Relaxed point defects in SbAsS3 (Pnma)

Each is one defect in a periodic cell, named by the atoms that it adds and removes. Nearby atoms may have rearranged, and its site needn't be the most stable one. Unless it was free, the lattice is the bulk crystal's, which may come from another functional.

P in place of one S atom (As12PS35Sb12, charge -1), loosely relaxed in r2SCAN+rVV10:
60
Lattice="0 -11.1304 0 -11.2779 0 0 0 0 -11.2988" pbc="T T T"
Sb -9.318 -10.217 -11.067
Sb -9.306 -6.518 -11.065
Sb -9.3 -2.797 -11.064
S -4.297 -10.199 -10.616
S -4.322 -6.477 -10.626
S -4.324 -2.793 -10.628
S -10.548 -8.364 -9.875
As -6.159 -8.344 -9.887
S -10.53 -4.653 -9.9
As -6.14 -4.642 -9.884
S -10.545 -0.936 -9.881
As -6.157 -0.934 -9.889
S -7.673 -10.202 -9.119
S -7.675 -6.499 -9.109
S -7.674 -2.775 -9.108
S -2.136 -2.929 -7.956
S -1.907 -10.208 -7.88
S -2.122 -6.389 -7.945
As -0.749 -4.654 -7.213
S -4.898 -8.398 -7.12
S -4.899 -0.918 -7.121
As -0.258 -8.479 -6.971
S -5.094 -4.672 -7.028
As -0.247 -0.801 -6.975
P -9.994 -10.2 -6.311
S -9.875 -6.536 -6.29
S -9.866 -2.737 -6.289
Sb -3.55 -10.224 -5.997
Sb -3.662 -6.519 -6.01
Sb -3.672 -2.81 -6.02
Sb -7.626 -8.344 -5.311
Sb -7.582 -4.619 -5.335
Sb -7.628 -0.898 -5.316
S -1.326 -8.33 -4.963
S -1.35 -4.643 -5.019
S -1.323 -0.954 -4.969
S -6.329 -10.188 -4.198
As -10.779 -6.451 -4.247
S -6.377 -6.488 -4.174
As -10.777 -2.784 -4.248
S -6.374 -2.755 -4.178
As -10.809 -10.187 -4.109
S -9.278 -8.392 -3.39
S -9.283 -4.637 -3.403
S -9.278 -0.879 -3.39
S -3.606 -8.334 -2.2
S -3.609 -4.632 -2.217
S -3.604 -0.925 -2.196
As -5.128 -10.194 -1.424
S -0.771 -10.181 -1.368
As -5.126 -6.484 -1.44
S -0.743 -6.48 -1.431
As -5.128 -2.777 -1.439
S -0.743 -2.752 -1.428
S -6.973 -8.349 -0.698
S -6.99 -4.634 -0.69
S -6.975 -0.919 -0.699
Sb -1.96 -4.612 -0.266
Sb -1.994 -8.31 -0.225
Sb -1.992 -0.915 -0.22

P in place of one S atom (As12PS35Sb12, charge +1), relaxed in r2SCAN+rVV10:
60
Lattice="0 -11.1304 0 -11.2779 0 0 0 0 -11.2988" pbc="T T T"
Sb -9.46 -5.816 -10.978
Sb -9.296 -2.096 -11.047
Sb -9.332 -9.491 -10.931
S -4.32 -9.574 -10.666
S -4.258 -5.792 -10.715
S -4.389 -2.073 -10.678
S -10.637 -3.946 -9.851
As -6.089 -0.497 -9.937
As -6.18 -7.807 -9.775
S -10.674 -7.631 -9.786
As -6.23 -4.116 -9.806
S -10.485 -0.265 -9.788
S -7.732 -5.792 -9.081
S -7.679 -2.24 -9.093
S -7.726 -9.335 -9.007
S -2.089 -3.688 -8.014
S -2.148 -7.327 -7.767
S -1.976 -10.77 -7.717
As -0.469 -5.145 -7.258
S -4.733 -1.672 -7.157
S -5.029 -9.166 -7.113
As -0.705 -8.911 -7.056
S -5 -5.448 -7.125
As -0.305 -1.367 -7.055
S -10.133 -3.495 -6.424
S -9.705 -7.123 -6.132
Sb -3.538 -3.625 -6.002
Sb -3.951 -7.274 -5.885
Sb -3.809 -10.902 -5.804
P -9.888 -0.079 -5.767
Sb -7.133 -1.714 -5.636
Sb -7.745 -9.075 -5.42
Sb -7.577 -5.309 -5.365
S -1.229 -5.326 -5.084
S -1.406 -1.703 -5.078
S -1.332 -8.877 -4.849
As -11.087 -3.337 -4.365
S -6.265 -10.976 -4.282
S -6.399 -7.228 -4.245
S -6.232 -3.443 -4.171
S -9.335 -1.385 -4.17
As -10.536 -6.866 -4.071
As -11.085 -10.358 -3.917
S -9.106 -5.209 -3.363
S -9.237 -9.024 -3.314
S -3.552 -3.766 -2.285
S -3.587 -7.76 -2.186
S -3.5 -0.188 -2.243
As -4.964 -9.612 -1.522
S -0.803 -5.767 -1.464
As -5.129 -2.274 -1.527
S -0.593 -2.011 -1.509
As -5.265 -6.031 -1.382
S -0.669 -9.4 -1.299
S -6.922 -4.013 -0.658
S -6.906 -7.64 -0.624
S -7.121 -0.259 -0.581
Sb -1.933 -3.849 -0.356
Sb -1.879 -0.211 -0.302
Sb -2.022 -7.575 -0.154

P in place of one S atom (As12PS35Sb12, charge +3), loosely relaxed in r2SCAN+rVV10:
60
Lattice="0 -11.1304 0 -11.2779 0 0 0 0 -11.2988" pbc="T T T"
Sb -9.456 -2.635 -11.168
Sb -9.34 -6.247 -10.976
Sb -9.343 -10.054 -10.894
S -4.516 -6.235 -10.679
S -4.685 -2.614 -10.685
S -4.52 -10.048 -10.579
S -10.745 -4.442 -9.986
S -10.734 -0.778 -9.979
S -11.028 -8.256 -9.892
As -6.311 -0.998 -9.882
As -6.394 -4.566 -9.814
As -6.281 -8.3 -9.724
S -7.905 -2.629 -9.104
S -7.869 -6.329 -8.955
S -7.893 -9.846 -8.906
S -1.923 -10.395 -8.05
S -1.906 -6.815 -8.085
As -0.443 -8.509 -7.73
S -1.64 -2.753 -7.748
S -4.459 -4.825 -7.251
S -4.819 -8.579 -7.202
S -4.599 -1.175 -7.185
As -0.38 -0.886 -7.207
As -0.158 -4.491 -7.074
S -9.769 -2.957 -6.348
S -9.667 -6.768 -6.232
Sb -3.434 -6.768 -6.088
Sb -3.655 -10.318 -5.9
Sb -7.002 -1.104 -5.87
Sb -7.71 -5.045 -5.69
Sb -3.728 -3.051 -5.695
Sb -7.541 -8.668 -5.444
P -11.043 -10.153 -5.012
S -1.02 -0.729 -4.961
S -1.041 -4.899 -4.949
S -1.058 -8.554 -4.584
S -6.072 -2.987 -4.587
S -6.313 -6.77 -4.493
S -5.977 -10.484 -4.427
As -10.791 -6.619 -4.269
As -10.306 -2.899 -4.126
S -8.656 -1.222 -3.706
S -8.925 -4.654 -3.523
S -8.742 -8.698 -3.216
As -9.955 -10.567 -2.964
S -3.807 -4.242 -2.331
S -3.937 -8.188 -2.205
S -3.776 -0.738 -2.15
S -1.027 -6.282 -1.556
As -5.195 -2.555 -1.621
S -0.815 -2.47 -1.559
As -5.319 -10.08 -1.377
S -1.095 -9.922 -1.432
As -5.468 -6.529 -1.382
S -7.332 -0.669 -0.551
S -7.101 -8.171 -0.545
S -7.405 -4.586 -0.542
Sb -2.088 -4.356 -0.445
Sb -2.272 -8.066 -0.233
Sb -1.972 -0.713 -0.193

P in place of one S atom (As12PS35Sb12, atomic moments summing to 0.5 μB), loosely relaxed in r2SCAN+rVV10:
60
Lattice="0 -11.1304 0 -11.2779 0 0 0 0 -11.2988" pbc="T T T"
Sb -9.608 -10.19 -11.231
Sb -9.35 -6.497 -10.962
Sb -9.311 -2.773 -10.978
S -4.206 -10.162 -10.619
S -4.31 -6.354 -10.596
S -4.356 -2.843 -10.595
S -10.778 -8.386 -9.965
As -5.898 -4.601 -9.979
S -10.775 -0.9 -9.996
S -10.523 -4.623 -9.799
As -6.389 -8.334 -9.704
As -6.372 -0.873 -9.719
P -7.884 -10.177 -9.247
S -7.804 -6.666 -8.973
S -7.778 -2.557 -8.988
S -2.019 -6.857 -7.859
S -2.014 -2.557 -7.882
S -2.203 -10.305 -7.728
S -8.676 -10.205 -7.381
S -4.646 -4.696 -7.115
As -0.656 -0.898 -7.128
As -0.706 -8.511 -6.993
S -5.002 -0.985 -6.962
S -4.956 -8.465 -6.937
As -0.186 -4.692 -6.882
S -9.989 -6.469 -6.285
S -10.004 -2.883 -6.319
Sb -3.514 -2.887 -5.869
Sb -3.42 -6.49 -5.796
Sb -3.807 -10.263 -5.669
Sb -7.246 -8.309 -5.582
Sb -7.321 -1.04 -5.606
Sb -7.529 -4.709 -5.178
S -1.411 -4.665 -4.963
S -1.498 -8.447 -4.896
S -1.287 -0.974 -4.898
As -10.58 -10.06 -4.357
S -6.412 -10.247 -4.232
S -6.137 -6.49 -4.152
As -10.854 -2.492 -4.206
As -10.621 -6.51 -4.06
S -6.322 -2.836 -4.096
S -9.303 -0.816 -3.593
S -9.218 -8.395 -3.494
S -9.186 -4.863 -3.3
S -3.67 -4.603 -2.278
S -3.71 -8.174 -2.23
S -3.738 -1.029 -2.24
S -0.962 -10.142 -1.598
S -0.717 -6.422 -1.46
S -0.73 -2.715 -1.51
As -5.13 -6.45 -1.44
As -5.166 -2.727 -1.436
As -5.248 -10.141 -1.253
S -7 -8.376 -0.593
S -7.081 -4.612 -0.573
S -7.004 -0.825 -0.608
Sb -1.989 -4.573 -0.371
Sb -2.034 -8.286 -0.3
Sb -2.044 -0.883 -0.33

P in place of one S atom (As12PS35Sb12, charge +2, atomic moments summing to 0.7 μB), loosely relaxed in r2SCAN+rVV10:
60
Lattice="0 -11.1304 0 -11.2779 0 0 0 0 -11.2988" pbc="T T T"
Sb -9.326 -9.913 -10.997
Sb -9.333 -6.127 -10.961
Sb -9.515 -2.457 -10.882
S -4.416 -9.767 -10.69
S -4.459 -6.248 -10.672
S -4.191 -2.44 -10.694
As -6.03 -8.123 -10.025
S -10.506 -8.018 -9.83
As -6.229 -4.39 -9.806
S -10.751 -4.321 -9.767
S -10.76 -0.609 -9.806
As -6.324 -0.683 -9.725
S -7.718 -10.086 -9.024
S -7.73 -5.948 -9.023
S -7.758 -2.452 -9.006
S -2.187 -10.67 -7.858
S -2.04 -6.812 -7.922
S -2.144 -3.171 -7.762
S -4.778 -8.655 -7.133
As -0.472 -8.412 -7.079
S -5.022 -4.93 -7.108
As -0.47 -4.712 -7.073
As -0.628 -1.103 -7.09
S -5.028 -1.22 -6.785
S -10.044 -3.126 -6.356
S -9.975 -10.664 -6.307
S -10.062 -6.858 -6.345
Sb -7.025 -8.554 -6.065
Sb -3.529 -6.792 -5.925
Sb -3.777 -3.109 -5.793
Sb -7.333 -4.935 -5.665
Sb -3.242 -10.512 -5.639
Sb -7.387 -1.292 -5.498
S -1.499 -8.605 -5.042
S -1.535 -1.218 -4.961
S -1.267 -5.057 -4.867
S -6.441 -6.831 -4.367
P -6.756 -10.238 -4.153
As -10.849 -6.531 -4.228
S -6.369 -3.182 -4.18
As -10.629 -3.137 -4.168
As -10.396 -10.733 -4.141
S -9.265 -4.926 -3.531
S -9.167 -1.476 -3.431
S -8.531 -9.502 -3.329
S -3.574 -7.979 -2.257
S -3.654 -4.501 -2.263
S -3.595 -0.309 -2.316
As -5.004 -9.81 -1.591
As -5.053 -6.171 -1.569
S -0.589 -9.788 -1.471
S -0.902 -2.423 -1.479
S -0.644 -6.094 -1.436
As -5.399 -2.483 -1.257
S -6.972 -4.219 -0.679
S -7.228 -8.044 -0.6
S -6.981 -0.703 -0.606
Sb -1.778 -7.963 -0.298
Sb -2.093 -4.262 -0.268
Sb -1.988 -0.501 -0.331

One As vacancy (As11S36Sb12, net moment 1 μB), relaxed in r2SCAN+D4:
59
Lattice="0 -11.1252 0 -11.3078 0 0 -11.3078 -11.1252 -11.3809" pbc="T T T"
Sb -20.612 -18.56 -11.088
Sb -20.886 -11.112 -11.062
Sb -20.591 -14.778 -11.045
S -15.671 -18.429 -10.805
S -15.65 -14.918 -10.793
S -15.452 -11.093 -10.829
As -17.182 -16.664 -10.132
S -10.715 -20.374 -9.907
S -10.445 -16.683 -9.901
S -10.693 -12.948 -9.863
As -17.638 -20.41 -9.803
As -17.65 -12.909 -9.751
S -19.046 -18.736 -9.15
S -19.029 -14.591 -9.076
S -19.121 -11.092 -9.127
S -13.455 -16.841 -8.106
S -13.413 -12.667 -7.984
S -13.598 -9.17 -7.895
As -12.08 -7.39 -7.399
S -16.106 -14.792 -7.279
S -16.415 -7.379 -7.186
S -16.361 -11.035 -7.116
As -12.238 -10.994 -7.021
As -11.557 -14.718 -6.89
S -10.177 -16.599 -6.364
Sb -14.862 -16.568 -6.058
S -10.09 -13.025 -6.103
Sb -15.019 -12.88 -6.036
Sb -15.25 -9.238 -5.882
S -9.667 -9.029 -5.823
Sb -7.256 -7.233 -5.678
Sb -7.374 -14.757 -5.266
Sb -7.804 -10.939 -5.306
S -12.678 -7.457 -5.196
S -12.901 -14.802 -5.108
S -13.167 -11.128 -5.004
As -11.006 -6.102 -4.357
S -6.046 -12.932 -4.278
S -6.439 -9.126 -4.252
S -6.195 -5.529 -4.173
S -9.549 -7.919 -4.082
As -10.37 -13.12 -3.826
S -8.964 -3.721 -3.341
S -9.064 -11.35 -3.236
S -3.491 -13.172 -2.258
S -3.539 -9.029 -2.315
S -3.424 -5.539 -2.259
As -4.913 -7.345 -1.624
As -4.903 -3.712 -1.614
S -12.1 -11.126 -1.473
S -11.859 -7.391 -1.525
S -11.847 -3.704 -1.435
As -5.388 -11.127 -1.267
S -6.91 -9.36 -0.616
S -7.12 -5.52 -0.572
S -6.896 -1.747 -0.572
Sb -1.965 -9.232 -0.362
Sb -1.691 -5.565 -0.314
Sb -1.947 -1.877 -0.284

Pd in place of one Sb atom (As12PdS36Sb11, charge -1), loosely relaxed in r2SCAN+rVV10:
60
Lattice="0 -11.1324 0 -11.2783 0 0 0 0 -11.3016" pbc="T T T"
Sb -9.604 -2.664 -11.089
Sb -9.304 -6.674 -10.907
S -4.252 -10.161 -10.662
S -4.325 -2.708 -10.736
S -4.386 -6.132 -10.589
As -5.954 -4.435 -10.077
S -11.19 -0.961 -10.087
S -10.6 -8.62 -9.961
As -6.176 -8.177 -9.765
S -10.478 -4.644 -9.842
As -6.217 -0.677 -9.824
Pd -9.397 -10.731 -9.543
S -8.352 -1.667 -9.08
S -7.679 -6.616 -8.972
S -7.333 -9.969 -8.789
S -2.022 -10.362 -7.939
S -1.957 -6.795 -7.909
S -2.002 -2.743 -7.925
As -0.557 -1.041 -7.329
As -0.456 -8.422 -7.21
S -4.87 -8.489 -7.052
S -4.695 -4.8 -7.125
S -4.936 -1.065 -7.11
As -0.341 -4.749 -6.999
S -9.975 -6.558 -6.383
S -9.898 -3.01 -6.412
S -9.745 -10.293 -6.316
Sb -3.661 -10.369 -5.975
Sb -3.531 -6.648 -5.895
Sb -3.588 -2.898 -5.936
Sb -7.647 -1.022 -5.458
Sb -7.588 -8.427 -5.379
Sb -7.42 -4.773 -5.404
S -1.226 -8.569 -5.011
S -1.407 -4.738 -5.044
S -1.161 -0.979 -5.034
As -10.918 -10.321 -4.407
S -6.152 -6.575 -4.252
As -10.63 -2.871 -4.265
S -6.225 -2.893 -4.346
S -6.445 -10.318 -4.236
As -10.591 -6.58 -4.166
S -9.119 -4.782 -3.491
S -9.176 -1.257 -3.474
S -9.171 -8.251 -3.43
S -3.766 -1.022 -2.484
S -3.617 -4.534 -2.308
S -3.63 -7.955 -2.127
S -0.99 -10.068 -1.7
S -0.728 -2.72 -1.599
As -5.179 -2.565 -1.571
As -5.044 -6.293 -1.515
S -0.566 -6.406 -1.39
As -5.415 -10.011 -1.287
S -6.944 -0.638 -0.704
S -6.979 -8.342 -0.597
S -7.207 -4.435 -0.553
Sb -2.14 -0.799 -0.52
Sb -1.93 -4.513 -0.389
Sb -1.834 -8.26 -0.261

Pd in place of one Sb atom (As12PdS36Sb11, charge +1), loosely relaxed in r2SCAN+rVV10:
60
Lattice="0 -11.1324 0 -11.2783 0 0 0 0 -11.3016" pbc="T T T"
S -4.101 -10.179 -10.66
Pd -10.465 -10.083 -10.629
S -4.448 -6.561 -10.52
S -4.385 -2.672 -10.543
S -10.337 -4.567 -10.142
As -6.198 -8.099 -9.983
S -10.727 -1.142 -9.97
As -6.075 -1.128 -9.999
S -10.348 -7.94 -9.852
As -6.259 -4.561 -9.921
S -7.674 -6.32 -9.266
S -7.721 -2.672 -9.306
S -9.004 -9.234 -9.043
S -1.967 -10.449 -7.9
S -1.976 -6.373 -7.918
S -2.022 -2.824 -7.886
As -0.47 -4.803 -7.155
As -0.579 -1.069 -7.164
S -4.777 -8.405 -7.141
S -4.996 -4.702 -7.118
S -4.98 -1.03 -7.127
As -0.32 -8.533 -6.927
S -9.967 -6.627 -6.303
S -9.714 -2.838 -6.288
S -9.989 -10.18 -6.165
Sb -3.623 -10.294 -5.977
Sb -3.6 -6.54 -5.983
Sb -3.756 -2.86 -5.995
Sb -7.599 -4.694 -5.338
Sb -7.608 -0.937 -5.338
Sb -7.491 -8.383 -5.241
S -1.458 -8.427 -5.039
S -1.197 -4.614 -5.017
S -1.241 -1.078 -4.971
As -10.852 -2.848 -4.379
S -6.215 -10.233 -4.184
S -6.198 -6.532 -4.17
S -6.431 -2.806 -4.169
As -10.666 -6.545 -4.128
As -10.694 -10.3 -4.026
S -9.218 -4.862 -3.388
S -9.2 -0.795 -3.361
S -9.201 -8.366 -3.343
S -3.49 -8.12 -2.24
S -3.502 -0.956 -2.205
S -3.523 -4.63 -1.987
As -5.106 -6.526 -1.488
As -4.991 -2.891 -1.476
S -0.676 -2.79 -1.503
As -5.077 -10.411 -1.423
S -0.521 -6.535 -1.313
S -0.714 -10.206 -1.092
S -6.966 -8.305 -0.755
S -6.935 -4.532 -0.78
S -6.841 -0.763 -0.778
Sb -9.118 -6.416 -0.214
Sb -2.285 -8.4 -0.125
Sb -1.494 -4.677 -0.101
Sb -9.436 -2.61 -0.101
Sb -1.949 -1.017 -0.104

Pd in place of one Sb atom (As12PdS36Sb11, charge +3), loosely relaxed in r2SCAN+rVV10:
60
Lattice="0 -11.1324 0 -11.2783 0 0 0 0 -11.3016" pbc="T T T"
Sb -9.443 -2.301 -11.296
S -4.171 -9.921 -10.712
S -4.422 -6.256 -10.615
Pd -10.815 -9.774 -10.548
S -4.429 -2.492 -10.503
S -10.754 -7.526 -10.054
S -10.327 -4.308 -10.149
As -5.993 -7.886 -10.018
S -10.877 -0.874 -9.897
As -6.059 -0.903 -9.916
As -6.33 -4.338 -9.848
S -7.703 -6.209 -9.21
S -7.742 -2.42 -9.215
S -9.981 -8.731 -8.676
S -1.915 -7.085 -7.934
S -1.864 -2.938 -7.926
S -1.986 -10.581 -7.825
S -4.687 -5.006 -7.274
S -4.872 -8.738 -7.095
S -4.917 -1.306 -7.139
As -0.477 -1.245 -7.139
As -0.762 -8.785 -7.012
As -0.049 -4.931 -6.959
S -9.88 -3.12 -6.324
S -9.695 -10.487 -6.229
S -9.836 -6.727 -6.218
Sb -3.553 -3.146 -6.057
Sb -3.576 -6.864 -5.971
Sb -3.841 -10.584 -5.829
Sb -7.472 -8.626 -5.421
Sb -7.478 -1.269 -5.411
Sb -7.47 -4.943 -5.266
S -1.144 -4.942 -4.986
S -1.431 -8.692 -4.944
S -1.188 -1.265 -4.925
S -6.232 -10.525 -4.288
S -6.118 -6.784 -4.258
As -10.898 -2.874 -4.256
S -6.221 -3.066 -4.166
As -10.427 -10.421 -4.141
As -10.591 -6.649 -4.07
S -9.01 -8.637 -3.395
S -9.131 -1.181 -3.445
S -9.1 -5.036 -3.322
S -3.592 -7.867 -2.415
S -3.624 -0.86 -2.218
S -3.519 -4.366 -2.028
As -5.038 -6.225 -1.608
As -4.97 -2.635 -1.487
S -0.678 -2.562 -1.475
As -5.235 -10.201 -1.385
S -0.597 -6.272 -1.421
S -0.736 -10.029 -1.244
S -6.983 -8.12 -0.695
S -7.104 -4.328 -0.685
S -6.899 -0.547 -0.689
Sb -2.256 -8.091 -0.372
Sb -8.869 -6.155 -0.183
Sb -1.434 -4.453 -0.05
Sb -1.971 -0.79 -0.122

Pd in place of one Sb atom (As12PdS36Sb11, charge -3), loosely relaxed in r2SCAN+rVV10:
60
Lattice="0 -11.1324 0 -11.2783 0 0 0 0 -11.3016" pbc="T T T"
Sb -9.237 -6.525 -11.021
S -4.279 -2.843 -10.753
Sb -9.273 -2.655 -10.795
S -4.153 -10.107 -10.7
S -4.373 -6.328 -10.726
As -5.92 -4.682 -10.101
S -10.699 -8.219 -9.853
As -6.229 -8.425 -9.794
S -10.387 -4.649 -9.837
S -11.027 -1.064 -9.763
As -6.184 -0.819 -9.749
Pd -9.783 -10.308 -9.259
S -7.662 -6.729 -9.053
S -7.503 -10.188 -8.911
S -7.689 -2.425 -8.898
S -2.02 -10.324 -8.003
S -2.07 -2.772 -7.978
S -2.022 -6.587 -7.872
As -0.461 -1.059 -7.523
S -4.832 -8.433 -7.076
As -0.473 -8.438 -7.111
As -0.501 -4.779 -7.102
S -4.804 -4.701 -7.103
S -4.981 -1.016 -7.117
S -9.941 -10.212 -6.423
S -9.99 -6.538 -6.413
S -9.951 -2.845 -6.437
Sb -3.617 -10.311 -6.021
Sb -3.627 -2.839 -5.979
Sb -3.589 -6.567 -5.861
Sb -7.566 -4.641 -5.491
Sb -7.679 -0.925 -5.54
Sb -7.621 -8.366 -5.434
S -1.431 -4.651 -5.081
S -1.398 -8.505 -5.026
S -1.227 -0.939 -4.829
As -10.971 -10.381 -4.356
S -6.234 -6.463 -4.397
As -10.848 -2.674 -4.351
S -6.463 -10.241 -4.272
S -6.397 -2.768 -4.347
As -10.557 -6.505 -4.175
S -9.291 -1.015 -3.555
S -9.151 -8.195 -3.462
S -9.155 -4.727 -3.533
S -3.53 -4.753 -2.438
S -3.696 -1.046 -2.355
S -3.698 -8.172 -2.275
As -4.994 -6.414 -1.661
S -0.518 -6.47 -1.484
S -0.7 -2.727 -1.487
S -0.774 -10.155 -1.438
As -5.18 -9.892 -1.365
As -5.302 -2.434 -1.448
S -6.908 -0.849 -0.666
S -6.969 -8.481 -0.649
S -7.192 -4.536 -0.6
Sb -1.978 -4.586 -0.489
Sb -2.128 -0.844 -0.373
Sb -1.49 -8.25 -0.029

Pd in place of one Sb atom (As12PdS36Sb11, charge -2, atomic moments summing to 0.8 μB), loosely relaxed in r2SCAN+rVV10:
60
Lattice="0 -11.1324 0 -11.2783 0 0 0 0 -11.3016" pbc="T T T"
Sb -9.216 -6.526 -10.986
Sb -9.3 -2.649 -10.87
S -4.14 -10.089 -10.715
S -4.392 -6.185 -10.672
S -4.395 -2.752 -10.717
As -5.933 -4.523 -10.056
S -10.62 -8.42 -9.923
As -6.183 -8.262 -9.792
S -10.403 -4.644 -9.836
S -11.169 -1.077 -9.833
As -6.238 -0.742 -9.773
Pd -9.598 -10.549 -9.552
S -7.691 -6.704 -8.99
S -7.452 -10.037 -8.898
S -7.79 -2.293 -8.924
S -2.042 -10.357 -8
S -2.071 -2.756 -7.989
S -1.989 -6.692 -7.878
As -0.541 -1.083 -7.501
S -4.844 -8.474 -7.058
As -0.512 -8.441 -7.128
S -4.748 -4.757 -7.122
As -0.409 -4.804 -7.05
S -4.985 -1.053 -7.13
S -9.858 -10.266 -6.364
S -10.013 -6.546 -6.397
S -9.949 -2.927 -6.432
Sb -3.646 -10.358 -6.009
Sb -3.616 -2.869 -5.978
Sb -3.57 -6.619 -5.86
Sb -7.532 -4.7 -5.459
Sb -7.68 -0.971 -5.515
Sb -7.602 -8.392 -5.416
S -1.432 -4.696 -5.073
S -1.368 -8.557 -5.03
S -1.206 -0.978 -4.866
As -10.932 -10.416 -4.379
S -6.194 -6.51 -4.352
S -6.461 -10.279 -4.264
S -6.346 -2.825 -4.348
As -10.829 -2.743 -4.334
As -10.554 -6.534 -4.149
S -9.142 -4.76 -3.507
S -9.276 -1.119 -3.536
S -9.149 -8.22 -3.449
S -3.522 -4.668 -2.401
S -3.774 -1.025 -2.4
S -3.662 -8.068 -2.18
As -4.988 -6.306 -1.613
S -0.869 -10.146 -1.512
S -0.679 -2.698 -1.544
As -5.381 -2.379 -1.454
As -5.158 -9.796 -1.371
S -0.507 -6.465 -1.435
S -6.976 -0.757 -0.676
S -6.933 -8.373 -0.633
Sb -1.903 -4.556 -0.498
S -7.253 -4.473 -0.55
Sb -2.192 -0.84 -0.44
Sb -1.517 -8.291 -0.021

Pd in place of one Sb atom (As12PdS36Sb11, atomic moments summing to 0.8 μB), loosely relaxed in r2SCAN+rVV10:
60
Lattice="0 -11.1324 0 -11.2783 0 0 0 0 -11.3016" pbc="T T T"
Sb -1.355 -1.016 -11.211
Sb -9.439 -6.621 -11.02
Sb -9.275 -2.966 -10.994
Pd -9.416 -10.199 -10.816
S -4.125 -6.603 -10.746
S -4.459 -10.414 -10.63
S -4.18 -2.82 -10.579
As -6.379 -0.564 -9.994
As -6.223 -8.247 -9.918
As -6.081 -4.573 -9.904
S -10.629 -8.43 -9.846
S -10.627 -4.832 -9.816
S -10.435 -1.162 -9.722
S -7.742 -9.939 -9.178
S -7.664 -6.576 -9.155
S -7.646 -3.114 -9.072
S -2.086 -9.989 -7.953
S -2.095 -6.435 -7.947
S -2.076 -2.877 -7.904
As -0.552 -8.426 -7.165
S -5.065 -8.293 -7.164
As -0.601 -4.701 -7.159
S -4.881 -0.885 -7.172
S -5.044 -4.602 -7.125
As -0.567 -1.063 -7.043
S -10.058 -10.213 -6.367
S -9.945 -6.418 -6.353
S -10.092 -2.678 -6.385
Sb -3.788 -6.459 -6.057
Sb -3.711 -10.146 -6.008
Sb -3.711 -2.751 -5.94
Sb -7.712 -8.277 -5.465
Sb -7.512 -0.853 -5.468
Sb -7.668 -4.52 -5.398
S -1.596 -0.902 -5.08
S -1.321 -8.239 -5.007
S -1.371 -4.678 -5.002
As -11.019 -6.512 -4.393
S -6.352 -10.106 -4.332
S -6.306 -2.664 -4.27
As -10.697 -10.189 -4.193
S -6.549 -6.412 -4.232
As -10.722 -2.739 -4.199
S -9.307 -8.449 -3.493
S -9.277 -4.354 -3.453
S -9.212 -0.861 -3.541
S -3.346 -8.798 -2.259
S -3.507 -4.392 -2.257
S -3.237 -0.96 -2.087
As -4.776 -10.401 -1.589
S -0.859 -6.593 -1.455
As -5.325 -6.53 -1.353
As -4.756 -2.665 -1.45
S -0.546 -2.857 -1.262
S -0.021 -10.304 -1.08
S -6.87 -8.259 -0.808
S -6.819 -4.741 -0.778
S -7.752 -0.54 -0.512
Sb -1.816 -8.482 -0.211
Sb -2.126 -4.708 -0.167

Pd in place of one Sb atom (As12PdS36Sb11, charge +2, atomic moments summing to 0.7 μB), loosely relaxed in r2SCAN+rVV10:
60
Lattice="0 -11.1324 0 -11.2783 0 0 0 0 -11.3016" pbc="T T T"
S -4.182 -9.986 -10.672
Pd -10.611 -9.908 -10.679
S -4.455 -6.341 -10.552
S -4.432 -2.532 -10.506
S -10.351 -4.397 -10.162
As -6.074 -7.932 -9.99
S -10.48 -7.728 -10.005
S -10.834 -0.963 -9.967
As -6.333 -4.392 -9.868
As -6.09 -0.967 -9.916
S -7.772 -2.493 -9.257
S -7.706 -6.206 -9.228
S -9.29 -9.014 -9.017
S -1.95 -10.674 -7.901
S -1.933 -6.533 -7.931
S -1.989 -3.041 -7.862
S -4.718 -8.603 -7.154
S -4.982 -4.903 -7.152
As -0.493 -4.9 -7.183
S -4.958 -1.227 -7.122
As -0.559 -1.215 -7.14
As -0.244 -8.631 -6.849
S -9.932 -6.811 -6.267
S -9.668 -2.99 -6.256
S -9.936 -10.335 -6.181
Sb -3.577 -10.478 -5.98
Sb -3.559 -6.72 -5.998
Sb -3.784 -3.076 -5.985
Sb -7.535 -1.135 -5.368
Sb -7.597 -4.871 -5.316
Sb -7.43 -8.566 -5.215
S -1.425 -8.582 -4.984
S -1.135 -4.813 -4.994
S -1.22 -1.275 -4.951
As -10.811 -2.877 -4.354
S -6.156 -10.435 -4.197
S -6.143 -6.693 -4.18
S -6.364 -2.995 -4.191
As -10.719 -6.588 -4.141
As -10.521 -10.35 -3.994
S -9.145 -0.984 -3.387
S -9.113 -8.589 -3.308
S -9.169 -5.054 -3.346
S -3.586 -7.922 -2.346
S -3.615 -0.894 -2.191
S -3.56 -4.43 -2.028
As -5.09 -6.317 -1.571
As -4.97 -2.689 -1.469
S -0.714 -2.635 -1.491
As -5.225 -10.266 -1.379
S -0.577 -6.37 -1.363
S -0.795 -10.074 -1.184
S -7.012 -8.165 -0.706
S -7.09 -4.386 -0.723
S -6.911 -0.592 -0.692
Sb -2.305 -8.173 -0.266
Sb -8.928 -6.236 -0.214
Sb -1.455 -4.528 -0.054
Sb -9.469 -2.418 -0.072
Sb -1.969 -0.869 -0.074
